Relaxed crystal structures

BaSr(O2)2 (C2/m), relaxed in r2SCAN0:
{"group": "C2/m", "cell": {"a": 6.702, "b": 5.193, "c": 5.233, "beta": 90.51}, "sites": [["Ba", "2a", 0, 0, 0], ["Sr", "2d", 0, 0.5, 0.5], ["O", "4i", 0.1092, 0, 0.4995], ["O", "4i", 0.393, 0, 0.0205]]}

Ba7Sr8Pd(O2)16 (P1), relaxed in r2SCAN0:
{"group": "P1", "cell": {"a": 9.912, "b": 9.796, "c": 10.013, "alpha": 80.46, "beta": 112.94, "gamma": 63.98}, "sites": [["Pd", "1a", -0.005, 0.0149, 0.9928], ["Ba", "1a", 0.5002, -0.0192, 0.5205], ["Ba", "1a", 0.765, 0.4997, 0.7489], ["Ba", "1a", 0.2444, 0.4948, 0.2594], ["Ba", "1a", 0.2462, 0.01, 0.75], ["Ba", "1a", 0.75, -0.0072, 0.2627], ["Ba", "1a", -0.0032, 0.4873, 0.5096], ["Ba", "1a", 0.512, 0.5251, -0.0313], ["Sr", "1a", 0.2756, 0.2586, 0.0132], ["Sr", "1a", 0.7239, 0.2599, 0.4723], ["Sr", "1a", 0.0103, 0.7672, 0.7792], ["Sr", "1a", 0.4622, 0.7646, 0.2279], ["Sr", "1a", 0.5335, 0.2392, 0.7722], ["Sr", "1a", -0.0069, 0.235, 0.2276], ["Sr", "1a", 0.2281, 0.75, 0.4779], ["Sr", "1a", 0.7755, 0.7557, 0.0324], ["O", "1a", 0.1788, 0.0508, 0.1304], ["O", "1a", 0.25, 0.4855, 0.8244], ["O", "1a", 0.0665, 0.2842, 0.7808], ["O", "1a", 0.4961, 0.3094, 0.199], ["O", "1a", 0.7329, 0.0509, 0.691], ["O", "1a", 0.7027, 0.4833, 0.2728], ["O", "1a", 0.496, 0.1917, 0.31], ["O", "1a", 0.937, 0.2829, 0.6533], ["O", "1a", 0.9994, 0.5724, 0.9606], ["O", "1a", -0.0036, 0.9443, 0.5561], ["O", "1a", 0.804, 0.7141, 0.5939], ["O", "1a", 0.2677, 0.7813, 0.9588], ["O", "1a", 0.4887, 0.5605, 0.434], ["O", "1a", 0.5002, 0.9476, 0.0626], ["O", "1a", 0.1813, 0.7826, 0.0461], ["O", "1a", 0.695, 0.7835, 0.422], ["O", "1a", 0.5148, 0.0539, 0.9574], ["O", "1a", 0.5012, 0.4397, 0.5518], ["O", "1a", 0.3048, 0.2039, 0.5965], ["O", "1a", 0.802, 0.245, 0.951], ["O", "1a", 0.9955, 0.0561, 0.4398], ["O", "1a", 0.0234, 0.4257, 0.0568], ["O", "1a", 0.7352, 0.2152, 0.0503], ["O", "1a", 0.2066, 0.2742, 0.424], ["O", "1a", 0.2907, 0.5253, 0.704], ["O", "1a", 0.256, 0.9565, 0.2983], ["O", "1a", 0.0015, 0.6883, 0.3214], ["O", "1a", 0.442, 0.7628, 0.6762], ["O", "1a", 0.7784, 0.5243, 0.1863], ["O", "1a", 0.8172, 0.9679, 0.8622], ["O", "1a", 0.5701, 0.7613, 0.8086], ["O", "1a", 1.0004, 0.8043, 0.2082]]}

BaSr(O2)2 (P1), no spin, relaxed in r2SCAN0:
{"group": "P1", "cell": {"a": 9.903, "b": 9.902, "c": 10.069, "alpha": 81.24, "beta": 113.9, "gamma": 64.32}, "sites": [["Ba", "1a", -0.005, 0.0149, 0.9928], ["Ba", "1a", 0.5062, 0.0027, 0.5175], ["Ba", "1a", 0.7608, 0.5133, 0.7585], ["Ba", "1a", 0.2412, 0.5026, 0.2526], ["Ba", "1a", 0.2441, 0.015, 0.7425], ["Ba", "1a", 0.7569, 0.002, 0.2676], ["Ba", "1a", -0.009, 0.5021, 0.5016], ["Ba", "1a", 0.507, 0.5156, 0.0068], ["Sr", "1a", 0.2841, 0.2392, 0.0285], ["Sr", "1a", 0.7199, 0.2733, 0.4821], ["Sr", "1a", 0.0294, 0.7474, 0.774], ["Sr", "1a", 0.4678, 0.7716, 0.238], ["Sr", "1a", 0.5058, 0.2677, 0.7784], ["Sr", "1a", -0.0056, 0.249, 0.2325], ["Sr", "1a", 0.245, 0.7444, 0.488], ["Sr", "1a", 0.7561, 0.77, 0.0244], ["O", "1a", 0.2418, 0.0649, 0.1942], ["O", "1a", 0.2571, 0.449, 0.822], ["O", "1a", 0.0503, 0.2199, 0.8374], ["O", "1a", 0.4982, 0.3123, 0.2005], ["O", "1a", 0.7875, 0.0348, 0.7035], ["O", "1a", 0.7118, 0.4928, 0.2952], ["O", "1a", 0.5042, 0.1999, 0.3165], ["O", "1a", 0.9492, 0.2997, 0.6661], ["O", "1a", 0.9727, 0.5958, 0.9576], ["O", "1a", 0.0253, 0.9319, 0.5492], ["O", "1a", 0.8003, 0.716, 0.5942], ["O", "1a", 0.2524, 0.8157, 0.9487], ["O", "1a", 0.4935, 0.5588, 0.4442], ["O", "1a", 0.5094, 0.9487, 0.0729], ["O", "1a", 0.2456, 0.7066, 0.0555], ["O", "1a", 0.7026, 0.7969, 0.4228], ["O", "1a", 0.5086, 0.0576, 0.9578], ["O", "1a", 0.492, 0.4489, 0.5572], ["O", "1a", 0.2971, 0.2197, 0.5951], ["O", "1a", 0.7474, 0.3159, 0.9436], ["O", "1a", 0.9687, 0.0905, 0.4439], ["O", "1a", 0.0323, 0.4323, 0.0541], ["O", "1a", 0.7501, 0.2066, 0.0593], ["O", "1a", 0.2052, 0.2904, 0.4238], ["O", "1a", 0.2518, 0.5637, 0.7071], ["O", "1a", 0.2471, 0.9505, 0.3083], ["O", "1a", -0.0002, 0.6996, 0.312], ["O", "1a", 0.4545, 0.7977, 0.6652], ["O", "1a", 0.7766, 0.532, 0.1974], ["O", "1a", 0.7309, 0.9886, 0.807], ["O", "1a", 0.5444, 0.7244, 0.8366], ["O", "1a", 1.0021, 0.8134, 0.2054]]}

Ba7Sr8VO4(O2)14 (P1), relaxed in r2SCAN0:
{"group": "P1", "cell": {"a": 10.013, "b": 9.957, "c": 10.023, "alpha": 81.89, "beta": 112.32, "gamma": 61.27}, "sites": [["V", "1a", 0.0198, 0.0629, 0.9511], ["Ba", "1a", 0.5002, -0.0006, 0.5], ["Ba", "1a", 0.7721, 0.5004, 0.7379], ["Ba", "1a", 0.2402, 0.5068, 0.2536], ["Ba", "1a", 0.2464, 0.0316, 0.7408], ["Ba", "1a", 0.7608, -0.0129, 0.2506], ["Ba", "1a", 0.0322, 0.5208, 0.5117], ["Ba", "1a", 0.4932, 0.5068, -0.0137], ["Sr", "1a", 0.2746, 0.2595, 0.0223], ["Sr", "1a", 0.7387, 0.262, 0.467], ["Sr", "1a", -0.0252, 0.7945, 0.7777], ["Sr", "1a", 0.4836, 0.7601, 0.2392], ["Sr", "1a", 0.5759, 0.2002, 0.7738], ["Sr", "1a", 0.0038, 0.2387, 0.2392], ["Sr", "1a", 0.2745, 0.7436, 0.5225], ["Sr", "1a", 0.7305, 0.7493, -0.0259], ["O", "1a", 0.2137, 0.0402, 0.1672], ["O", "1a", 0.2238, 0.5045, 0.8108], ["O", "1a", 0.0775, 0.1863, 0.8882], ["O", "1a", 0.503, 0.3116, 0.1936], ["O", "1a", 0.877, 0.0932, 0.779], ["O", "1a", 0.7446, 0.428, 0.2677], ["O", "1a", 0.5071, 0.1992, 0.3059], ["O", "1a", 0.9402, 0.3315, 0.6046], ["O", "1a", 1.0167, 0.5486, 0.9519], ["O", "1a", -0.0027, 0.9441, 0.5601], ["O", "1a", 0.7998, 0.7194, 0.58], ["O", "1a", 0.2232, 0.8502, 0.9626], ["O", "1a", 0.501, 0.5546, 0.4362], ["O", "1a", 0.5053, 0.9566, 0.0451], ["O", "1a", 0.1481, 0.8235, 0.052], ["O", "1a", 0.7076, 0.793, 0.4089], ["O", "1a", 0.4875, 0.0929, 0.944], ["O", "1a", 0.5193, 0.4326, 0.5545], ["O", "1a", 0.3024, 0.2189, 0.5822], ["O", "1a", 0.8154, 0.2573, 0.9624], ["O", "1a", 1.0046, 0.0465, 0.4467], ["O", "1a", 0.0002, 0.4474, 0.0556], ["O", "1a", 0.8836, 0.0895, 0.0516], ["O", "1a", 0.2019, 0.2976, 0.411], ["O", "1a", 0.3205, 0.4932, 0.7284], ["O", "1a", 0.2678, 0.9426, 0.3232], ["O", "1a", 0.0659, 0.7233, 0.3405], ["O", "1a", 0.4848, 0.8033, 0.6776], ["O", "1a", 0.6966, 0.5796, 0.1614], ["O", "1a", 0.7103, 0.9332, 0.7762], ["O", "1a", 0.4959, 0.6945, 0.7985], ["O", "1a", 0.9385, 0.7128, 0.2238]]}

Ba7Sr8Mg(O2)16 (P1), relaxed in r2SCAN0:
{"group": "P1", "cell": {"a": 9.808, "b": 9.892, "c": 10, "alpha": 82.05, "beta": 114.09, "gamma": 63.87}, "sites": [["Mg", "1a", -0.0099, 0.0588, 0.9505], ["Ba", "1a", 0.5, 0, 0.503], ["Ba", "1a", 0.7519, 0.5029, 0.7441], ["Ba", "1a", 0.235, 0.5061, 0.2504], ["Ba", "1a", 0.2408, 0.0095, 0.7456], ["Ba", "1a", 0.7541, -0.0161, 0.2531], ["Ba", "1a", -0.0046, 0.4999, 0.5], ["Ba", "1a", 0.5098, 0.4874, -0.0005], ["Sr", "1a", 0.258, 0.2579, 0.0145], ["Sr", "1a", 0.7221, 0.261, 0.4745], ["Sr", "1a", 0.0065, 0.7648, 0.777], ["Sr", "1a", 0.4555, 0.7678, 0.2224], ["Sr", "1a", 0.5307, 0.2296, 0.7779], ["Sr", "1a", -0.0087, 0.2302, 0.2334], ["Sr", "1a", 0.2638, 0.7419, 0.5164], ["Sr", "1a", 0.7351, 0.7461, -0.0137], ["O", "1a", 0.1904, 0.0493, 0.1504], ["O", "1a", 0.2721, 0.4248, 0.8082], ["O", "1a", 0.0368, 0.2053, 0.838], ["O", "1a", 0.4975, 0.3041, 0.197], ["O", "1a", 0.7974, 0.057, 0.7556], ["O", "1a", 0.7684, 0.42, 0.2978], ["O", "1a", 0.4915, 0.1948, 0.3025], ["O", "1a", 0.9511, 0.2882, 0.6683], ["O", "1a", 1.0052, 0.5447, 0.9446], ["O", "1a", -0.031, 0.9699, 0.5555], ["O", "1a", 0.7933, 0.7123, 0.5881], ["O", "1a", 0.1888, 0.8553, 0.9547], ["O", "1a", 0.4902, 0.5603, 0.4443], ["O", "1a", 0.5113, 0.9259, 0.0514], ["O", "1a", 0.2611, 0.687, 0.047], ["O", "1a", 0.697, 0.7881, 0.4156], ["O", "1a", 0.4732, 0.0725, 0.9469], ["O", "1a", 0.5023, 0.4368, 0.556], ["O", "1a", 0.2898, 0.2097, 0.5822], ["O", "1a", 0.7877, 0.2635, 0.948], ["O", "1a", 1.0155, 0.0295, 0.4497], ["O", "1a", -0.0173, 0.4551, 0.0538], ["O", "1a", 0.756, 0.1825, 0.0544], ["O", "1a", 0.2013, 0.2895, 0.4109], ["O", "1a", 0.2289, 0.5776, 0.7081], ["O", "1a", 0.2538, 0.948, 0.3109], ["O", "1a", 0.039, 0.7003, 0.3398], ["O", "1a", 0.4983, 0.8053, 0.6957], ["O", "1a", 0.7158, 0.5739, 0.1906], ["O", "1a", 0.7413, 0.9512, 0.7995], ["O", "1a", 0.492, 0.6949, 0.7996], ["O", "1a", 0.957, 0.7861, 0.1703]]}

Ba7Sr8Mg(O2)16 (P1), relaxed in r2SCAN:
{"group": "P1", "cell": {"a": 9.894, "b": 9.931, "c": 10.056, "alpha": 81.97, "beta": 114.41, "gamma": 64.11}, "sites": [["Mg", "1a", -0.0097, 0.0557, 0.9507], ["Ba", "1a", 0.5, 0, 0.5046], ["Ba", "1a", 0.7545, 0.5025, 0.7492], ["Ba", "1a", 0.2286, 0.5059, 0.2468], ["Ba", "1a", 0.2346, 0.01, 0.7409], ["Ba", "1a", 0.7582, -0.0164, 0.2589], ["Ba", "1a", -0.0057, 0.4997, 0.5005], ["Ba", "1a", 0.5062, 0.4905, 0], ["Sr", "1a", 0.2704, 0.2447, 0.0148], ["Sr", "1a", 0.7146, 0.2664, 0.4748], ["Sr", "1a", 0.0056, 0.7627, 0.7786], ["Sr", "1a", 0.4529, 0.7683, 0.2248], ["Sr", "1a", 0.5325, 0.2282, 0.7784], ["Sr", "1a", -0.0097, 0.2302, 0.2326], ["Sr", "1a", 0.2677, 0.7365, 0.5159], ["Sr", "1a", 0.7226, 0.758, -0.0116], ["O", "1a", 0.1901, 0.0501, 0.1504], ["O", "1a", 0.274, 0.4231, 0.807], ["O", "1a", 0.0376, 0.2026, 0.84], ["O", "1a", 0.4972, 0.3043, 0.1967], ["O", "1a", 0.7968, 0.0557, 0.7523], ["O", "1a", 0.7701, 0.4169, 0.2999], ["O", "1a", 0.4892, 0.1947, 0.3028], ["O", "1a", 0.9491, 0.29, 0.6675], ["O", "1a", 1.0202, 0.5258, 0.9492], ["O", "1a", -0.0396, 0.9791, 0.5541], ["O", "1a", 0.7927, 0.7107, 0.5903], ["O", "1a", 0.1885, 0.8549, 0.9545], ["O", "1a", 0.4888, 0.5602, 0.444], ["O", "1a", 0.5014, 0.9347, 0.0569], ["O", "1a", 0.2603, 0.6848, 0.0497], ["O", "1a", 0.6955, 0.79, 0.4151], ["O", "1a", 0.4814, 0.0638, 0.9425], ["O", "1a", 0.5003, 0.4362, 0.5578], ["O", "1a", 0.2902, 0.2083, 0.5846], ["O", "1a", 0.7906, 0.2578, 0.949], ["O", "1a", 1.0231, 0.0196, 0.452], ["O", "1a", -0.0367, 0.4727, 0.0512], ["O", "1a", 0.7487, 0.188, 0.0554], ["O", "1a", 0.1994, 0.2899, 0.4103], ["O", "1a", 0.2234, 0.5825, 0.7061], ["O", "1a", 0.2536, 0.948, 0.3137], ["O", "1a", 0.0363, 0.6997, 0.339], ["O", "1a", 0.4985, 0.806, 0.6966], ["O", "1a", 0.7111, 0.5774, 0.1932], ["O", "1a", 0.7433, 0.9478, 0.8031], ["O", "1a", 0.4889, 0.6957, 0.8001], ["O", "1a", 0.9557, 0.7919, 0.1679]]}

Ba7Sr8YO2(O2)15 (P1), relaxed in r2SCAN:
{"group": "P1", "cell": {"a": 9.856, "b": 9.995, "c": 10.044, "alpha": 81.49, "beta": 115.24, "gamma": 65.49}, "sites": [["Y", "1a", 0.0209, 0.0161, 1.0477], ["Ba", "1a", 0.4754, -0.007, 0.4697], ["Ba", "1a", 0.7537, 0.4938, 0.7468], ["Ba", "1a", 0.2493, 0.5199, 0.2558], ["Ba", "1a", 0.2476, 0.0085, 0.7623], ["Ba", "1a", 0.7477, -0.0054, 0.2465], ["Ba", "1a", -0.0003, 0.5101, 0.5095], ["Ba", "1a", 0.5175, 0.4767, -0.0056], ["Sr", "1a", 0.246, 0.2703, 0.0141], ["Sr", "1a", 0.7507, 0.2347, 0.4837], ["Sr", "1a", -0.0053, 0.7793, 0.7709], ["Sr", "1a", 0.4945, 0.7324, 0.2335], ["Sr", "1a", 0.5059, 0.2313, 0.7348], ["Sr", "1a", 0.0048, 0.2735, 0.2689], ["Sr", "1a", 0.25, 0.759, 0.5254], ["Sr", "1a", 0.7486, 0.7476, -0.0135], ["O", "1a", 0.1831, 0.1135, 0.1732], ["O", "1a", 0.2857, 0.413, 0.7978], ["O", "1a", 0.0387, 0.1954, 0.8516], ["O", "1a", 0.5025, 0.3069, 0.1955], ["O", "1a", 0.7219, 0.0561, 0.6725], ["O", "1a", 0.7505, 0.4485, 0.3096], ["O", "1a", 0.4946, 0.1965, 0.3016], ["O", "1a", 0.9669, 0.2849, 0.6807], ["O", "1a", 1.0024, 0.5606, 0.9385], ["O", "1a", -0.0014, 0.9452, 0.5615], ["O", "1a", 0.7841, 0.7111, 0.5857], ["O", "1a", 0.1948, 0.8581, 0.9658], ["O", "1a", 0.5466, 0.5, 0.4627], ["O", "1a", 0.5331, 0.917, 0.0513], ["O", "1a", 0.2755, 0.6825, 0.0374], ["O", "1a", 0.7088, 0.793, 0.4131], ["O", "1a", 0.4703, 0.0827, 0.9533], ["O", "1a", 0.468, 0.4842, 0.5584], ["O", "1a", 0.2507, 0.1944, 0.5542], ["O", "1a", 0.7495, 0.2684, 0.9295], ["O", "1a", 1.0043, 0.0523, 0.4477], ["O", "1a", -0.0129, 0.4696, 0.0558], ["O", "1a", 0.8137, 0.184, 0.0985], ["O", "1a", 0.2513, 0.3138, 0.4492], ["O", "1a", 0.2148, 0.5847, 0.7115], ["O", "1a", 0.2666, 0.8633, 0.2973], ["O", "1a", 0.0251, 0.7226, 0.3138], ["O", "1a", 0.5031, 0.81, 0.7021], ["O", "1a", 0.7574, 0.5525, 0.1942], ["O", "1a", 0.7939, 0.9695, 0.8452], ["O", "1a", 0.5015, 0.6961, 0.8112], ["O", "1a", 0.9596, 0.8209, 0.1482]]}

Ba7Sr8BiO2(O2)15 (P1), relaxed in r2SCAN:
{"group": "P1", "cell": {"a": 9.908, "b": 9.965, "c": 10.16, "alpha": 82.78, "beta": 114.31, "gamma": 63.36}, "sites": [["Bi", "1a", -0.0126, 0.0384, 0.9826], ["Ba", "1a", 0.5112, -0.006, 0.5054], ["Ba", "1a", 0.757, 0.4934, 0.7425], ["Ba", "1a", 0.2393, 0.5108, 0.2515], ["Ba", "1a", 0.229, 0.0213, 0.7507], ["Ba", "1a", 0.7512, -0.0076, 0.246], ["Ba", "1a", -0.0072, 0.5127, 0.4975], ["Ba", "1a", 0.5109, 0.4895, -0.0008], ["Sr", "1a", 0.2554, 0.2552, 0.0158], ["Sr", "1a", 0.7284, 0.2569, 0.4694], ["Sr", "1a", 0.012, 0.7547, 0.7786], ["Sr", "1a", 0.4684, 0.7582, 0.2347], ["Sr", "1a", 0.4858, 0.246, 0.732], ["Sr", "1a", 0.0246, 0.2406, 0.2793], ["Sr", "1a", 0.2596, 0.7543, 0.5249], ["Sr", "1a", 0.7308, 0.7472, -0.0186], ["O", "1a", 0.2134, 0.0491, 0.1865], ["O", "1a", 0.2735, 0.4204, 0.8055], ["O", "1a", 0.0402, 0.1842, 0.8781], ["O", "1a", 0.4979, 0.3053, 0.1938], ["O", "1a", 0.7854, 0.0525, 0.7312], ["O", "1a", 0.7194, 0.4749, 0.2918], ["O", "1a", 0.4882, 0.1952, 0.2954], ["O", "1a", 0.9346, 0.3187, 0.6248], ["O", "1a", 1.0088, 0.5435, 0.944], ["O", "1a", -0.023, 0.9607, 0.5572], ["O", "1a", 0.7943, 0.7132, 0.5856], ["O", "1a", 0.2172, 0.8351, 0.9549], ["O", "1a", 0.475, 0.5765, 0.4487], ["O", "1a", 0.5114, 0.9279, 0.0529], ["O", "1a", 0.2603, 0.6826, 0.0533], ["O", "1a", 0.7006, 0.7935, 0.4133], ["O", "1a", 0.4761, 0.074, 0.9474], ["O", "1a", 0.5195, 0.4253, 0.554], ["O", "1a", 0.2495, 0.195, 0.5564], ["O", "1a", 0.7258, 0.274, 0.9204], ["O", "1a", 1.0021, 0.0454, 0.4468], ["O", "1a", -0.0134, 0.4554, 0.0548], ["O", "1a", 0.8008, 0.2022, 0.0917], ["O", "1a", 0.2556, 0.3036, 0.4499], ["O", "1a", 0.2296, 0.5746, 0.7055], ["O", "1a", 0.2767, 0.933, 0.3378], ["O", "1a", 0.0428, 0.7095, 0.3404], ["O", "1a", 0.4996, 0.8084, 0.7008], ["O", "1a", 0.7757, 0.53, 0.1937], ["O", "1a", 0.7321, 0.9555, 0.7962], ["O", "1a", 0.4927, 0.6965, 0.8033], ["O", "1a", 0.9511, 0.7859, 0.1683]]}

Ba7Sr8Pb(O2)16 (P1), relaxed in r2SCAN:
{"group": "P1", "cell": {"a": 9.975, "b": 9.941, "c": 10.105, "alpha": 81.95, "beta": 114.56, "gamma": 64.14}, "sites": [["Pb", "1a", -0.012, 0.0117, 0.9718], ["Ba", "1a", 0.5096, 0.0011, 0.5095], ["Ba", "1a", 0.7494, 0.4983, 0.7379], ["Ba", "1a", 0.2432, 0.5037, 0.2584], ["Ba", "1a", 0.2495, 0.0108, 0.7505], ["Ba", "1a", 0.75, -0.0141, 0.2466], ["Ba", "1a", -0.0088, 0.498, 0.491], ["Ba", "1a", 0.5036, 0.5024, 0.005], ["Sr", "1a", 0.2544, 0.2627, 0.0181], ["Sr", "1a", 0.7384, 0.2444, 0.4751], ["Sr", "1a", 0.0287, 0.7366, 0.7679], ["Sr", "1a", 0.4626, 0.7652, 0.2308], ["Sr", "1a", 0.5057, 0.2566, 0.7726], ["Sr", "1a", -0.0036, 0.2335, 0.2257], ["Sr", "1a", 0.252, 0.7631, 0.5144], ["Sr", "1a", 0.7438, 0.7387, -0.0194], ["O", "1a", 0.2259, 0.0539, 0.1705], ["O", "1a", 0.2564, 0.4395, 0.8125], ["O", "1a", 0.0395, 0.2051, 0.8364], ["O", "1a", 0.4993, 0.3065, 0.1969], ["O", "1a", 0.795, 0.0244, 0.7129], ["O", "1a", 0.7091, 0.4823, 0.2951], ["O", "1a", 0.4965, 0.1918, 0.3026], ["O", "1a", 0.9552, 0.2886, 0.6639], ["O", "1a", 1.0007, 0.551, 0.9388], ["O", "1a", -0.0084, 0.9547, 0.5535], ["O", "1a", 0.7961, 0.706, 0.5858], ["O", "1a", 0.2419, 0.8132, 0.9434], ["O", "1a", 0.4694, 0.5751, 0.4517], ["O", "1a", 0.5291, 0.9103, 0.0505], ["O", "1a", 0.2446, 0.6933, 0.0511], ["O", "1a", 0.7017, 0.7918, 0.4121], ["O", "1a", 0.4697, 0.0764, 0.9549], ["O", "1a", 0.528, 0.4115, 0.5533], ["O", "1a", 0.2921, 0.211, 0.5858], ["O", "1a", 0.7593, 0.2879, 0.9386], ["O", "1a", 1.0027, 0.0546, 0.4393], ["O", "1a", -0.0086, 0.4509, 0.0535], ["O", "1a", 0.7433, 0.2008, 0.0566], ["O", "1a", 0.2047, 0.2874, 0.4122], ["O", "1a", 0.2498, 0.5564, 0.6974], ["O", "1a", 0.2653, 0.9438, 0.3165], ["O", "1a", 0.0432, 0.7017, 0.3439], ["O", "1a", 0.5013, 0.8081, 0.6947], ["O", "1a", 0.7761, 0.5159, 0.1952], ["O", "1a", 0.7282, 0.9749, 0.8066], ["O", "1a", 0.4954, 0.693, 0.7968], ["O", "1a", 0.9571, 0.7849, 0.1705]]}

Ba7Sr8Ge(O2)16 (P1), relaxed in r2SCAN:
{"group": "P1", "cell": {"a": 9.888, "b": 10, "c": 10.017, "alpha": 80.71, "beta": 113.08, "gamma": 64.16}, "sites": [["Ge", "1a", 0.0124, 0.0611, 0.9691], ["Ba", "1a", 0.499, -0.0049, 0.5009], ["Ba", "1a", 0.75, 0.5208, 0.7358], ["Ba", "1a", 0.2523, 0.4989, 0.2532], ["Ba", "1a", 0.2628, 0.0006, 0.7474], ["Ba", "1a", 0.7565, -0.0106, 0.2556], ["Ba", "1a", 0.0081, 0.4949, 0.5109], ["Ba", "1a", 0.499, 0.5101, -0.0205], ["Sr", "1a", 0.265, 0.2733, 0.01], ["Sr", "1a", 0.7217, 0.259, 0.4784], ["Sr", "1a", 0.0051, 0.7837, 0.7773], ["Sr", "1a", 0.4791, 0.7526, 0.2219], ["Sr", "1a", 0.547, 0.2212, 0.7776], ["Sr", "1a", -0.0178, 0.2514, 0.2365], ["Sr", "1a", 0.2323, 0.7499, 0.4708], ["Sr", "1a", 0.7862, 0.7364, 0.0253], ["O", "1a", 0.2058, 0.0532, 0.1372], ["O", "1a", 0.2874, 0.4282, 0.7969], ["O", "1a", 0.0486, 0.2089, 0.851], ["O", "1a", 0.5096, 0.3037, 0.1956], ["O", "1a", 0.7292, 0.058, 0.6787], ["O", "1a", 0.7645, 0.4296, 0.3115], ["O", "1a", 0.4916, 0.1938, 0.2947], ["O", "1a", 0.9545, 0.2767, 0.6768], ["O", "1a", 1.0163, 0.5537, 0.946], ["O", "1a", -0.0336, 0.9806, 0.5466], ["O", "1a", 0.8077, 0.7176, 0.5925], ["O", "1a", 0.2647, 0.805, 0.9438], ["O", "1a", 0.4954, 0.558, 0.4404], ["O", "1a", 0.5371, 0.921, 0.0577], ["O", "1a", 0.2751, 0.6793, 0.0536], ["O", "1a", 0.7018, 0.7783, 0.4179], ["O", "1a", 0.4809, 0.0818, 0.9536], ["O", "1a", 0.4978, 0.4459, 0.5599], ["O", "1a", 0.3002, 0.2087, 0.5879], ["O", "1a", 0.8182, 0.2601, 0.9557], ["O", "1a", 1.0222, 0.0321, 0.4414], ["O", "1a", 0.0089, 0.4468, 0.0604], ["O", "1a", 0.7506, 0.2061, 0.0464], ["O", "1a", 0.2055, 0.2897, 0.413], ["O", "1a", 0.2175, 0.5989, 0.7004], ["O", "1a", 0.2441, 0.9614, 0.2933], ["O", "1a", 0.009, 0.6866, 0.3138], ["O", "1a", 0.4505, 0.7855, 0.6564], ["O", "1a", 0.7427, 0.5546, 0.1883], ["O", "1a", 0.7283, 0.944, 0.7923], ["O", "1a", 0.5591, 0.7133, 0.8308], ["O", "1a", 1.0032, 0.8006, 0.1927]]}

Ba7Sr8SbO2(O2)15 (P1), relaxed in r2SCAN0:
{"group": "P1", "cell": {"a": 9.852, "b": 9.888, "c": 10.119, "alpha": 82.76, "beta": 113.9, "gamma": 62.83}, "sites": [["Sb", "1a", -0.0082, 0.0365, 0.9773], ["Ba", "1a", 0.5099, -0.0048, 0.5025], ["Ba", "1a", 0.7631, 0.4919, 0.744], ["Ba", "1a", 0.2394, 0.5119, 0.2482], ["Ba", "1a", 0.2297, 0.0211, 0.7476], ["Ba", "1a", 0.7562, -0.0086, 0.2461], ["Ba", "1a", -0.0071, 0.5229, 0.4831], ["Ba", "1a", 0.5097, 0.4889, -0.0022], ["Sr", "1a", 0.2587, 0.246, 0.0169], ["Sr", "1a", 0.7269, 0.26, 0.467], ["Sr", "1a", 0.0171, 0.7502, 0.7771], ["Sr", "1a", 0.4684, 0.7572, 0.233], ["Sr", "1a", 0.4851, 0.2519, 0.7344], ["Sr", "1a", 0.0218, 0.2415, 0.2756], ["Sr", "1a", 0.2698, 0.7525, 0.526], ["Sr", "1a", 0.7267, 0.7472, -0.0182], ["O", "1a", 0.2127, 0.0501, 0.185], ["O", "1a", 0.2693, 0.4221, 0.8097], ["O", "1a", 0.0345, 0.1738, 0.8744], ["O", "1a", 0.4949, 0.3028, 0.1899], ["O", "1a", 0.808, 0.0543, 0.7522], ["O", "1a", 0.7185, 0.4681, 0.2901], ["O", "1a", 0.4935, 0.1937, 0.2979], ["O", "1a", 0.9358, 0.3247, 0.6175], ["O", "1a", 0.9993, 0.5546, 0.9461], ["O", "1a", -0.0198, 0.9591, 0.5591], ["O", "1a", 0.7977, 0.7134, 0.5817], ["O", "1a", 0.217, 0.8345, 0.9537], ["O", "1a", 0.4858, 0.5689, 0.4483], ["O", "1a", 0.4892, 0.9483, 0.0507], ["O", "1a", 0.2603, 0.6834, 0.0505], ["O", "1a", 0.6999, 0.7934, 0.4119], ["O", "1a", 0.5013, 0.0518, 0.9452], ["O", "1a", 0.5206, 0.4288, 0.5576], ["O", "1a", 0.2493, 0.2002, 0.5544], ["O", "1a", 0.7506, 0.2549, 0.9334], ["O", "1a", 1.0039, 0.0451, 0.4507], ["O", "1a", -0.0007, 0.4395, 0.0521], ["O", "1a", 0.7957, 0.2032, 0.095], ["O", "1a", 0.2608, 0.3035, 0.4506], ["O", "1a", 0.2433, 0.5616, 0.7075], ["O", "1a", 0.2766, 0.9378, 0.3356], ["O", "1a", 0.0643, 0.7169, 0.3497], ["O", "1a", 0.5039, 0.8063, 0.7008], ["O", "1a", 0.762, 0.5309, 0.1864], ["O", "1a", 0.7373, 0.9623, 0.7886], ["O", "1a", 0.497, 0.6966, 0.8033], ["O", "1a", 0.9355, 0.716, 0.2194]]}
